Relaxed structures: TiRu2Ge

In TiRu2Ge, every Ru atom was replaced by Fe or Os. Each began in the structure of TiRu2Ge, and the atoms and the lattice relaxed within its symmetry.

TiRu2Ge (Fm-3m), relaxed in MS-PBEl (VASP):
{"group": "Fm-3m", "cell": {"a": 6.039}, "sites": [["Ge", "4b", 0, 0, 0.5], ["Ru", "8c", 0.25, 0.25, 0.25], ["Ti", "4a", 0, 0, 0]]}

TiFe2Ge (Fm-3m), relaxed in MS-PBEl (VASP):
{"group": "Fm-3m", "cell": {"a": 5.748}, "sites": [["Fe", "8c", 0.25, 0.25, 0.25], ["Ge", "4b", 0, 0, 0.5], ["Ti", "4a", 0, 0, 0]]}

TiOs2Ge (Fm-3m), relaxed in PBEsol (Quantum ESPRESSO):
{"group": "Fm-3m", "cell": {"a": 6.061}, "sites": [["Ge", "4b", 0, 0, 0.5], ["Os", "8c", 0.25, 0.25, 0.25], ["Ti", "4a", 0, 0, 0]]}

TiOs2Ge (Fm-3m), relaxed in LDA (VASP):
{"group": "Fm-3m", "cell": {"a": 6.038}, "sites": [["Ge", "4b", 0, 0, 0.5], ["Os", "8c", 0.25, 0.25, 0.25], ["Ti", "4a", 0, 0, 0]]}

TiOs2Ge (Fm-3m), relaxed in MS-PBEl (VASP):
{"group": "Fm-3m", "cell": {"a": 6.074}, "sites": [["Ge", "4b", 0, 0, 0.5], ["Os", "8c", 0.25, 0.25, 0.25], ["Ti", "4a", 0, 0, 0]]}

TiOs2Ge (Fm-3m), relaxed in HSE06 (our DFT code):
{"group": "Fm-3m", "cell": {"a": 6.064}, "sites": [["Ge", "4b", 0, 0, 0.5], ["Os", "8c", 0.25, 0.25, 0.25], ["Ti", "4a", 0, 0, 0]]}
